Relaxed structures from a DFT study of these cases, among others:
- the reaction Al* + F* + C2H6(g) → Al(C2H5)* + HF(g) at a top Al atom (originally bonded to 4 F and 2 O) on amorphous AlOF
- the reaction Al(C2H5)* + 2 F* → Al vacancy + AlF2(C2H5)(g) at a top Al atom (originally bonded to 4 F and 2 O) on amorphous AlOF
- the reaction Al* + 3 F* → Al vacancy + AlF3(g) at a top Al atom (originally bonded to 4 F and 2 O) on amorphous AlOF
- the reaction Al* + 3 F* + C2H6(g) → Al vacancy + AlF2(C2H5)(g) + HF(g) at a top Al atom (originally bonded to 4 F and 2 O) on amorphous AlOF
- the vacancy left by removing a top Al atom (originally bonded to 4 F and 2 O) and 3 F on amorphous AlOF
- gaseous AlF2(C2H5)
- the reaction Al* + F* + Zn(C2H5)2(g) → Al(C2H5)* + ZnF(C2H5)(g) at a top Al atom (originally bonded to 4 F and 2 O) on amorphous AlOF
- the reaction Al* + 3 F* + Zn(C2H5)2(g) → Al vacancy + AlF2(C2H5)(g) + ZnF(C2H5)(g) at a top Al atom (originally bonded to 4 F and 2 O) on amorphous AlOF

They can include metastable forms and reference structures, such as a clean host or a free molecule. Learned potentials proposed many of the starting structures, and made any amorphous part.

A slab (Al36C2F35H5O36), relaxed in r2SCAN+rVV10 with the first 50 atoms held:
114
Lattice="11.8 0 0 0 11.8 0 0 0 30" pbc="T T F"
F 10.697 7.894 6
F 9.956 0.698 6.312
F 0.081 10.541 6.388
F 7.578 2.884 6.626
F 10.168 3.12 6.922
Al 11.182 9.065 7.038
F 0.736 4.896 7.112
F 4.406 11.67 7.09
F 0.494 1.266 7.216
F 5.581 4.692 7.21
Al 8.903 1.732 7.39
Al 10.992 11.716 7.613
F 3.149 5.864 7.743
O 7.801 0.434 7.751
O 10.007 10.14 7.834
Al 11.315 3.894 7.93
F 7.989 8.231 7.868
F 2.638 10.022 7.952
Al 6.657 3.512 8.078
O 0.449 8.503 8.326
O 5.63 2.116 8.474
Al 1.987 4.706 8.517
Al 3.735 11.307 8.586
O 10.121 1.186 8.706
Al 4.669 5.369 8.722
Al 6.506 0.613 8.793
F 8.25 3.054 8.789
O 0.904 3.211 8.783
F 10.396 4.955 8.819
Al 1.187 1.349 8.881
O 0.516 11.398 8.9
O 2.969 1.115 9.017
O 3.532 3.892 8.958
O 5.281 7.063 9.12
Al 8.951 9.459 9.069
Al 6.886 7.761 9.151
Al 1.305 9.852 9.228
F 1.041 6.029 9.378
O 5.343 11.234 9.398
Al 4.187 2.355 9.492
O 6.14 4.533 9.494
Al 11.675 7.544 9.806
O 9.956 8.141 9.762
O 7.263 9.385 9.835
O 7.86 6.577 10.014
F 2.766 10.49 10.148
Al 9.255 0.782 10.188
F 3.42 5.972 10.242
F 9.342 10.8 10.253
O 7.462 0.971 10.381
F 0.765 1.51 10.623
O 0.756 8.888 10.708
Al 5.929 10.287 10.811
Al 7.005 5.241 10.903
Al 4.45 7.223 10.889
Al 9.303 7.022 11.046
O 4.894 8.909 10.99
O 4.94 2.008 11.075
O 11.026 6.392 11.114
Al 6.683 2.094 11.527
F 2.387 3.399 11.517
O 10.026 1.204 11.63
O 5.589 6.054 11.688
O 7.389 3.671 11.782
F 11.709 3.612 11.935
O 4.713 11.145 11.996
F 2.615 1.077 12.209
Al 1.073 2.211 12.192
O 3.263 7.786 12.236
Al 11.732 5.364 12.338
O 8.312 5.878 12.311
Al 3.759 9.598 12.286
O 9.19 8.177 12.412
Al 0.663 9.351 12.391
F 6.947 9.908 12.403
Al 4.507 1.03 12.61
O 1.595 5.459 12.828
O 2.122 10.252 12.836
Al 10.577 0.232 12.906
O 10.989 10.227 12.885
O 6.365 1.219 13.058
Al 2.879 4.159 13.098
O 0.418 0.863 13.216
F 0.745 7.858 13.249
F 4.12 2.88 13.322
Al 9.309 9.692 13.328
Al 8.184 4.404 13.353
Al 5.454 5.994 13.433
Al 2.46 6.866 13.506
H 10.247 3.054 13.562
O 8.961 11.454 13.628
O 3.823 5.521 13.745
F 10.744 5.53 13.661
Al 8.233 7.226 13.665
F 1.662 3.026 13.761
O 6.397 7.41 13.846
Al 1.911 11.746 13.812
F 4.706 9.329 13.854
H 8.903 2.096 14.035
F 6.467 4.677 13.99
Al 6.471 9.193 14.024
F 3.626 0.445 14.154
Al 7.432 0.419 14.226
C 9.348 3.085 14.18
O 8.216 8.901 14.492
F 6.472 10.815 14.749
F 8.49 5.918 14.757
F 2.557 7.507 15.032
F 1.399 11.312 15.321
F 7.567 1.193 15.67
C 9.715 3.289 15.651
H 10.25 4.23 15.775
H 10.354 2.485 16.025
H 8.83 3.317 16.285

A slab (Al36C2F35H5O36), relaxed in r2SCAN+rVV10 with the first 50 atoms held:
114
Lattice="11.8 0 0 0 11.8 0 0 0 30" pbc="T T F"
F 10.697 7.894 6
F 9.956 0.698 6.312
F 0.081 10.541 6.388
F 7.578 2.884 6.626
F 10.168 3.12 6.922
Al 11.182 9.065 7.038
F 0.736 4.896 7.112
F 4.406 11.67 7.09
F 0.494 1.266 7.216
F 5.581 4.692 7.21
Al 8.903 1.732 7.39
Al 10.992 11.716 7.613
F 3.149 5.864 7.743
O 7.801 0.434 7.751
O 10.007 10.14 7.834
Al 11.315 3.894 7.93
F 7.989 8.231 7.868
F 2.638 10.022 7.952
Al 6.657 3.512 8.078
O 0.449 8.503 8.326
O 5.63 2.116 8.474
Al 1.987 4.706 8.517
Al 3.735 11.307 8.586
O 10.121 1.186 8.706
Al 4.669 5.369 8.722
Al 6.506 0.613 8.793
F 8.25 3.054 8.789
O 0.904 3.211 8.783
F 10.396 4.955 8.819
Al 1.187 1.349 8.881
O 0.516 11.398 8.9
O 2.969 1.115 9.017
O 3.532 3.892 8.958
O 5.281 7.063 9.12
Al 8.951 9.459 9.069
Al 6.886 7.761 9.151
Al 1.305 9.852 9.228
F 1.041 6.029 9.378
O 5.343 11.234 9.398
Al 4.187 2.355 9.492
O 6.14 4.533 9.494
Al 11.675 7.544 9.806
O 9.956 8.141 9.762
O 7.263 9.385 9.835
O 7.86 6.577 10.014
F 2.766 10.49 10.148
Al 9.255 0.782 10.188
F 3.42 5.972 10.242
F 9.342 10.8 10.253
O 7.462 0.971 10.381
F 0.787 1.461 10.612
O 0.753 8.886 10.706
Al 5.928 10.288 10.813
Al 7.001 5.249 10.908
Al 4.441 7.228 10.883
O 4.882 8.913 10.988
O 4.961 2.026 11.081
O 11.015 6.389 11.131
Al 9.286 7.045 11.056
Al 6.709 2.123 11.541
F 2.414 3.418 11.518
O 10.033 1.2 11.636
O 5.579 6.069 11.678
F 11.761 3.512 11.809
O 7.461 3.696 11.761
O 4.717 11.148 11.998
F 2.653 1.083 12.171
Al 1.129 2.158 12.169
O 3.221 7.785 12.213
Al 11.68 5.229 12.25
O 8.261 5.953 12.303
Al 3.744 9.601 12.272
O 9.203 8.203 12.429
Al 0.653 9.346 12.389
F 6.946 9.896 12.374
Al 4.532 1.035 12.615
O 2.113 10.245 12.836
Al 10.598 0.22 12.903
O 1.486 5.424 12.9
O 10.988 10.225 12.887
O 6.376 1.254 13.085
Al 2.857 4.15 13.111
O 0.45 0.831 13.201
F 4.111 2.886 13.348
Al 8.332 4.478 13.343
F 10.407 4.965 13.339
F 0.708 7.855 13.25
Al 9.298 9.72 13.346
Al 5.443 6.007 13.421
H 8.786 2.128 13.488
Al 2.41 6.858 13.481
F 1.653 2.991 13.747
O 3.792 5.533 13.694
Al 8.183 7.279 13.653
O 8.987 11.48 13.652
F 4.664 9.33 13.845
Al 1.911 11.712 13.84
O 6.362 7.443 13.851
F 6.514 4.758 13.968
Al 6.435 9.237 14.008
F 3.606 0.446 14.153
Al 7.482 0.497 14.283
C 8.767 2.858 14.316
O 8.178 8.938 14.488
H 10.93 2.788 14.608
F 6.429 10.866 14.65
F 8.607 5.985 14.724
H 7.872 2.71 14.926
F 2.512 7.476 15.018
C 10.01 2.704 15.19
F 1.382 11.276 15.342
H 10.027 1.752 15.729
F 7.551 0.879 15.895
H 10.051 3.49 15.944

A slab (Al36C2F35H5O36), relaxed in r2SCAN+rVV10 with the first 50 atoms held:
114
Lattice="11.8 0 0 0 11.8 0 0 0 30" pbc="T T F"
F 10.697 7.894 6
F 9.956 0.698 6.312
F 0.081 10.541 6.388
F 7.578 2.884 6.626
F 10.168 3.12 6.922
Al 11.182 9.065 7.038
F 0.736 4.896 7.112
F 4.406 11.67 7.09
F 0.494 1.266 7.216
F 5.581 4.692 7.21
Al 8.903 1.732 7.39
Al 10.992 11.716 7.613
F 3.149 5.864 7.743
O 7.801 0.434 7.751
O 10.007 10.14 7.834
Al 11.315 3.894 7.93
F 7.989 8.231 7.868
F 2.638 10.022 7.952
Al 6.657 3.512 8.078
O 0.449 8.503 8.326
O 5.63 2.116 8.474
Al 1.987 4.706 8.517
Al 3.735 11.307 8.586
O 10.121 1.186 8.706
Al 4.669 5.369 8.722
Al 6.506 0.613 8.793
F 8.25 3.054 8.789
O 0.904 3.211 8.783
F 10.396 4.955 8.819
Al 1.187 1.349 8.881
O 0.516 11.398 8.9
O 2.969 1.115 9.017
O 3.532 3.892 8.958
O 5.281 7.063 9.12
Al 8.951 9.459 9.069
Al 6.886 7.761 9.151
Al 1.305 9.852 9.228
F 1.041 6.029 9.378
O 5.343 11.234 9.398
Al 4.187 2.355 9.492
O 6.14 4.533 9.494
Al 11.675 7.544 9.806
O 9.956 8.141 9.762
O 7.263 9.385 9.835
O 7.86 6.577 10.014
F 2.766 10.49 10.148
Al 9.255 0.782 10.188
F 3.42 5.972 10.242
F 9.342 10.8 10.253
O 7.462 0.971 10.381
F 0.788 1.461 10.613
O 0.753 8.886 10.706
Al 5.929 10.288 10.812
Al 7 5.249 10.907
Al 4.44 7.228 10.882
O 4.883 8.913 10.989
O 4.961 2.025 11.082
O 11.015 6.389 11.13
Al 9.286 7.044 11.055
Al 6.71 2.122 11.542
F 2.413 3.416 11.518
O 10.032 1.199 11.636
O 5.579 6.069 11.678
F 11.759 3.513 11.807
O 7.46 3.696 11.761
O 4.718 11.148 11.999
F 2.65 1.081 12.178
Al 1.124 2.159 12.17
O 3.221 7.785 12.212
Al 11.681 5.231 12.25
O 8.261 5.952 12.303
Al 3.744 9.601 12.272
O 9.203 8.202 12.428
Al 0.653 9.347 12.389
F 6.947 9.896 12.374
Al 4.534 1.035 12.616
O 2.113 10.245 12.837
Al 10.597 0.219 12.902
O 1.487 5.424 12.897
O 10.987 10.224 12.887
O 6.378 1.254 13.086
Al 2.857 4.15 13.11
O 0.447 0.833 13.203
F 0.709 7.855 13.25
F 4.11 2.886 13.348
Al 8.327 4.477 13.341
F 10.411 4.971 13.342
Al 9.296 9.719 13.343
Al 5.442 6.007 13.421
H 8.812 2.126 13.51
Al 2.41 6.859 13.48
F 1.651 2.993 13.747
O 3.791 5.533 13.694
Al 8.184 7.278 13.654
O 8.987 11.479 13.652
F 4.664 9.329 13.844
Al 1.914 11.718 13.838
O 6.362 7.441 13.851
F 6.512 4.757 13.967
Al 6.435 9.235 14.008
F 3.612 0.446 14.154
Al 7.481 0.492 14.283
C 8.771 2.868 14.326
O 8.178 8.937 14.487
H 10.929 2.819 14.653
F 8.606 5.984 14.725
F 6.427 10.864 14.651
H 7.869 2.714 14.925
F 2.512 7.477 15.017
C 10 2.747 15.222
F 1.392 11.288 15.343
H 10.013 1.811 15.789
F 7.555 0.88 15.892
H 10.023 3.558 15.952

A slab (Al36C2F35H5O36), relaxed in r2SCAN+rVV10 with the first 50 atoms held:
114
Lattice="11.8 0 0 0 11.8 0 0 0 30" pbc="T T F"
F 10.697 7.894 6
F 9.956 0.698 6.312
F 0.081 10.541 6.388
F 7.578 2.884 6.626
F 10.168 3.12 6.922
Al 11.182 9.065 7.038
F 0.736 4.896 7.112
F 4.406 11.67 7.09
F 0.494 1.266 7.216
F 5.581 4.692 7.21
Al 8.903 1.732 7.39
Al 10.992 11.716 7.613
F 3.149 5.864 7.743
O 7.801 0.434 7.751
O 10.007 10.14 7.834
Al 11.315 3.894 7.93
F 7.989 8.231 7.868
F 2.638 10.022 7.952
Al 6.657 3.512 8.078
O 0.449 8.503 8.326
O 5.63 2.116 8.474
Al 1.987 4.706 8.517
Al 3.735 11.307 8.586
O 10.121 1.186 8.706
Al 4.669 5.369 8.722
Al 6.506 0.613 8.793
F 8.25 3.054 8.789
O 0.904 3.211 8.783
F 10.396 4.955 8.819
Al 1.187 1.349 8.881
O 0.516 11.398 8.9
O 2.969 1.115 9.017
O 3.532 3.892 8.958
O 5.281 7.063 9.12
Al 8.951 9.459 9.069
Al 6.886 7.761 9.151
Al 1.305 9.852 9.228
F 1.041 6.029 9.378
O 5.343 11.234 9.398
Al 4.187 2.355 9.492
O 6.14 4.533 9.494
Al 11.675 7.544 9.806
O 9.956 8.141 9.762
O 7.263 9.385 9.835
O 7.86 6.577 10.014
F 2.766 10.49 10.148
Al 9.255 0.782 10.188
F 3.42 5.972 10.242
F 9.342 10.8 10.253
O 7.462 0.971 10.381
F 0.778 1.459 10.603
O 0.734 8.9 10.708
Al 5.921 10.29 10.809
Al 7.002 5.25 10.915
Al 4.436 7.229 10.879
O 4.878 8.914 10.985
O 4.979 2.041 11.076
O 11.008 6.392 11.132
Al 9.28 7.054 11.057
F 2.425 3.452 11.506
O 10.027 1.222 11.629
Al 6.724 2.119 11.551
O 5.573 6.066 11.677
F 11.787 3.502 11.782
O 7.49 3.691 11.786
O 4.697 11.155 11.992
F 2.686 1.118 12.091
Al 1.16 2.149 12.152
Al 11.67 5.211 12.23
O 3.193 7.79 12.183
Al 3.713 9.608 12.244
O 8.244 5.972 12.319
O 9.183 8.237 12.405
Al 0.612 9.37 12.387
F 6.917 9.931 12.373
Al 4.504 1.05 12.588
O 2.089 10.245 12.834
Al 10.575 0.286 12.939
O 1.46 5.431 12.91
O 10.961 10.27 12.905
O 6.364 1.249 13.089
Al 2.85 4.164 13.106
O 0.482 0.818 13.18
F 0.681 7.874 13.241
F 4.109 2.9 13.34
Al 8.34 4.484 13.347
F 10.356 4.887 13.262
Al 9.264 9.759 13.311
Al 5.434 6.013 13.42
Al 2.386 6.875 13.464
Al 8.172 7.325 13.645
O 8.927 11.514 13.611
F 1.656 2.991 13.732
O 3.777 5.552 13.684
H 10.393 2.234 13.771
O 6.344 7.454 13.844
F 4.617 9.316 13.819
Al 1.875 11.678 13.874
F 6.521 4.795 13.987
Al 6.386 9.232 13.993
F 3.546 0.466 14.133
Al 7.397 0.402 14.267
O 8.135 8.997 14.454
C 8.733 3.211 14.744
F 6.316 10.845 14.675
H 7.882 2.537 14.824
C 10.063 2.468 14.791
F 8.698 6.153 14.756
F 2.498 7.5 14.998
H 10.865 3.096 15.182
H 10.036 1.567 15.413
F 1.336 11.238 15.368
H 8.625 3.786 15.67
F 7.569 0.834 15.854

A slab (Al36C2F35H5O36), relaxed in r2SCAN+rVV10 with the first 50 atoms held:
114
Lattice="11.8 0 0 0 11.8 0 0 0 30" pbc="T T F"
F 10.697 7.894 6
F 9.956 0.698 6.312
F 0.081 10.541 6.388
F 7.578 2.884 6.626
F 10.168 3.12 6.922
Al 11.182 9.065 7.038
F 0.736 4.896 7.112
F 4.406 11.67 7.09
F 0.494 1.266 7.216
F 5.581 4.692 7.21
Al 8.903 1.732 7.39
Al 10.992 11.716 7.613
F 3.149 5.864 7.743
O 7.801 0.434 7.751
O 10.007 10.14 7.834
Al 11.315 3.894 7.93
F 7.989 8.231 7.868
F 2.638 10.022 7.952
Al 6.657 3.512 8.078
O 0.449 8.503 8.326
O 5.63 2.116 8.474
Al 1.987 4.706 8.517
Al 3.735 11.307 8.586
O 10.121 1.186 8.706
Al 4.669 5.369 8.722
Al 6.506 0.613 8.793
F 8.25 3.054 8.789
O 0.904 3.211 8.783
F 10.396 4.955 8.819
Al 1.187 1.349 8.881
O 0.516 11.398 8.9
O 2.969 1.115 9.017
O 3.532 3.892 8.958
O 5.281 7.063 9.12
Al 8.951 9.459 9.069
Al 6.886 7.761 9.151
Al 1.305 9.852 9.228
F 1.041 6.029 9.378
O 5.343 11.234 9.398
Al 4.187 2.355 9.492
O 6.14 4.533 9.494
Al 11.675 7.544 9.806
O 9.956 8.141 9.762
O 7.263 9.385 9.835
O 7.86 6.577 10.014
F 2.766 10.49 10.148
Al 9.255 0.782 10.188
F 3.42 5.972 10.242
F 9.342 10.8 10.253
O 7.462 0.971 10.381
F 0.752 1.444 10.602
O 0.779 8.865 10.708
Al 5.942 10.304 10.811
Al 7.01 5.242 10.923
Al 4.47 7.208 10.925
O 4.943 2.033 11.06
O 11.011 6.377 11.139
Al 9.282 7.029 11.054
O 5.015 8.868 11.135
Al 6.684 2.153 11.488
F 2.41 3.398 11.507
O 10.028 1.126 11.661
O 7.479 3.677 11.747
O 5.58 6.029 11.716
F 11.769 3.464 11.805
O 4.721 11.126 12.044
F 2.667 1.065 12.077
Al 1.14 2.104 12.161
Al 11.666 5.183 12.239
F 7.193 10.516 12.174
O 8.237 5.916 12.306
O 3.272 7.752 12.276
O 9.155 8.175 12.428
Al 0.741 9.283 12.401
Al 3.874 9.539 12.443
Al 4.468 1.038 12.57
Al 10.644 0.12 12.883
O 1.469 5.377 12.905
O 11.062 10.125 12.934
O 2.182 10.176 12.912
O 6.346 1.237 13.001
Al 2.838 4.105 13.107
O 0.483 0.755 13.191
F 0.736 7.787 13.246
F 4.101 2.834 13.328
F 10.365 4.863 13.289
Al 8.329 4.427 13.386
Al 9.386 9.589 13.437
Al 5.434 5.936 13.466
Al 2.417 6.798 13.505
Al 7.348 11.717 13.493
H 8.89 2.051 13.599
Al 8.115 7.239 13.64
F 1.65 2.929 13.737
O 3.775 5.466 13.711
O 9.07 11.361 13.665
Al 1.89 11.625 13.912
F 6.494 4.659 13.964
O 6.34 7.331 13.995
F 4.778 9.325 13.989
F 3.539 0.459 14.144
C 8.734 2.793 14.395
O 8.195 8.856 14.541
F 8.613 5.932 14.695
F 6.564 10.841 14.745
H 10.868 2.941 14.85
H 7.813 2.505 14.919
Al 6.364 8.946 14.869
F 2.498 7.418 15.04
C 9.921 2.754 15.363
F 1.325 11.221 15.404
H 10.013 1.794 15.881
H 9.829 3.522 16.132
F 5.972 8.794 16.453

A slab (Al36C2F35H5O36), relaxed in r2SCAN+rVV10 with the first 50 atoms held:
114
Lattice="11.8 0 0 0 11.8 0 0 0 30" pbc="T T F"
F 10.697 7.894 6
F 9.956 0.698 6.312
F 0.081 10.541 6.388
F 7.578 2.884 6.626
F 10.168 3.12 6.922
Al 11.182 9.065 7.038
F 0.736 4.896 7.112
F 4.406 11.67 7.09
F 0.494 1.266 7.216
F 5.581 4.692 7.21
Al 8.903 1.732 7.39
Al 10.992 11.716 7.613
F 3.149 5.864 7.743
O 7.801 0.434 7.751
O 10.007 10.14 7.834
Al 11.315 3.894 7.93
F 7.989 8.231 7.868
F 2.638 10.022 7.952
Al 6.657 3.512 8.078
O 0.449 8.503 8.326
O 5.63 2.116 8.474
Al 1.987 4.706 8.517
Al 3.735 11.307 8.586
O 10.121 1.186 8.706
Al 4.669 5.369 8.722
Al 6.506 0.613 8.793
F 8.25 3.054 8.789
O 0.904 3.211 8.783
F 10.396 4.955 8.819
Al 1.187 1.349 8.881
O 0.516 11.398 8.9
O 2.969 1.115 9.017
O 3.532 3.892 8.958
O 5.281 7.063 9.12
Al 8.951 9.459 9.069
Al 6.886 7.761 9.151
Al 1.305 9.852 9.228
F 1.041 6.029 9.378
O 5.343 11.234 9.398
Al 4.187 2.355 9.492
O 6.14 4.533 9.494
Al 11.675 7.544 9.806
O 9.956 8.141 9.762
O 7.263 9.385 9.835
O 7.86 6.577 10.014
F 2.766 10.49 10.148
Al 9.255 0.782 10.188
F 3.42 5.972 10.242
F 9.342 10.8 10.253
O 7.462 0.971 10.381
F 0.752 1.444 10.602
O 0.779 8.865 10.708
Al 5.942 10.304 10.811
Al 7.01 5.243 10.923
Al 4.47 7.208 10.925
O 4.943 2.033 11.06
O 11.011 6.376 11.139
Al 9.282 7.029 11.054
O 5.015 8.868 11.135
Al 6.684 2.153 11.488
F 2.411 3.399 11.507
O 10.027 1.126 11.661
O 7.479 3.676 11.747
O 5.58 6.029 11.716
F 11.769 3.463 11.804
O 4.72 11.126 12.044
F 2.667 1.065 12.076
Al 1.14 2.103 12.16
Al 11.666 5.183 12.239
F 7.193 10.516 12.174
O 8.237 5.916 12.306
O 3.272 7.752 12.276
O 9.155 8.175 12.428
Al 0.741 9.283 12.401
Al 3.874 9.539 12.443
Al 4.468 1.038 12.57
Al 10.644 0.12 12.883
O 1.469 5.377 12.905
O 11.062 10.125 12.934
O 2.181 10.175 12.913
O 6.346 1.237 13.001
Al 2.838 4.104 13.107
O 0.483 0.754 13.191
F 0.736 7.786 13.246
F 4.101 2.834 13.328
F 10.365 4.862 13.289
Al 8.329 4.426 13.386
Al 9.386 9.589 13.437
Al 5.434 5.936 13.466
Al 2.416 6.798 13.505
Al 7.348 11.717 13.493
H 8.878 2.048 13.601
Al 8.115 7.238 13.64
F 1.651 2.929 13.737
O 3.775 5.466 13.711
O 9.07 11.361 13.665
Al 1.889 11.625 13.912
F 6.494 4.659 13.964
O 6.34 7.331 13.995
F 4.778 9.325 13.99
F 3.537 0.459 14.144
C 8.732 2.792 14.396
O 8.195 8.856 14.541
F 8.613 5.931 14.695
F 6.564 10.841 14.745
H 10.87 2.925 14.835
H 7.813 2.511 14.927
Al 6.364 8.945 14.869
F 2.498 7.417 15.04
C 9.925 2.749 15.355
F 1.324 11.22 15.404
H 10.013 1.792 15.879
H 9.846 3.523 16.121
F 5.972 8.794 16.453

A slab (Al36C2F35H5O36), relaxed in r2SCAN+rVV10 with the first 50 atoms held:
114
Lattice="11.8 0 0 0 11.8 0 0 0 30" pbc="T T F"
F 10.697 7.894 6
F 9.956 0.698 6.312
F 0.081 10.541 6.388
F 7.578 2.884 6.626
F 10.168 3.12 6.922
Al 11.182 9.065 7.038
F 0.736 4.896 7.112
F 4.406 11.67 7.09
F 0.494 1.266 7.216
F 5.581 4.692 7.21
Al 8.903 1.732 7.39
Al 10.992 11.716 7.613
F 3.149 5.864 7.743
O 7.801 0.434 7.751
O 10.007 10.14 7.834
Al 11.315 3.894 7.93
F 7.989 8.231 7.868
F 2.638 10.022 7.952
Al 6.657 3.512 8.078
O 0.449 8.503 8.326
O 5.63 2.116 8.474
Al 1.987 4.706 8.517
Al 3.735 11.307 8.586
O 10.121 1.186 8.706
Al 4.669 5.369 8.722
Al 6.506 0.613 8.793
F 8.25 3.054 8.789
O 0.904 3.211 8.783
F 10.396 4.955 8.819
Al 1.187 1.349 8.881
O 0.516 11.398 8.9
O 2.969 1.115 9.017
O 3.532 3.892 8.958
O 5.281 7.063 9.12
Al 8.951 9.459 9.069
Al 6.886 7.761 9.151
Al 1.305 9.852 9.228
F 1.041 6.029 9.378
O 5.343 11.234 9.398
Al 4.187 2.355 9.492
O 6.14 4.533 9.494
Al 11.675 7.544 9.806
O 9.956 8.141 9.762
O 7.263 9.385 9.835
O 7.86 6.577 10.014
F 2.766 10.49 10.148
Al 9.255 0.782 10.188
F 3.42 5.972 10.242
F 9.342 10.8 10.253
O 7.462 0.971 10.381
F 0.744 1.507 10.61
O 0.75 8.871 10.706
Al 6.982 5.264 10.898
Al 4.47 7.234 10.919
Al 5.997 10.322 10.857
O 4.924 2.022 11.063
Al 9.248 7.066 11.067
O 5.007 8.896 11.11
O 10.976 6.377 11.189
Al 6.655 2.083 11.502
F 2.369 3.437 11.508
O 10.041 1.233 11.623
O 5.584 6.042 11.731
O 7.372 3.664 11.762
F 11.697 3.559 11.905
O 4.722 11.144 12.025
F 2.654 1.103 12.1
F 7.336 10.41 12.137
Al 1.139 2.135 12.178
Al 11.773 5.268 12.24
O 8.28 5.907 12.337
O 3.27 7.788 12.254
O 9.024 8.255 12.348
Al 0.572 9.375 12.381
Al 3.818 9.59 12.377
Al 4.487 1.027 12.599
O 1.559 5.455 12.849
O 10.851 10.241 12.752
Al 10.575 0.226 12.897
O 2.084 10.217 12.86
O 6.319 1.279 13.041
Al 2.891 4.155 13.093
Al 8.942 9.889 13.084
O 0.447 0.827 13.22
F 0.685 7.853 13.212
F 4.117 2.891 13.318
Al 8.104 4.395 13.254
H 10.017 2.809 13.512
Al 5.435 6.017 13.492
Al 2.436 6.882 13.506
F 1.672 3.006 13.74
O 3.795 5.522 13.748
H 10.654 5.594 13.693
Al 8.089 7.421 13.671
O 8.982 11.627 13.679
Al 1.856 11.65 13.898
F 6.519 4.712 14.047
O 6.305 7.414 13.989
F 4.677 9.391 13.956
F 3.518 0.471 14.141
C 9.661 3.639 14.128
Al 7.414 0.507 14.206
H 11.78 4.253 14.324
C 10.772 4.667 14.34
O 8.041 9.092 14.403
F 8.735 6.335 14.796
Al 6.275 9.117 14.813
F 6.424 11.004 14.796
H 9.381 3.22 15.095
F 2.416 7.442 15.058
H 10.679 5.199 15.285
F 7.721 1.643 15.37
F 1.306 11.231 15.389
F 5.882 8.871 16.389
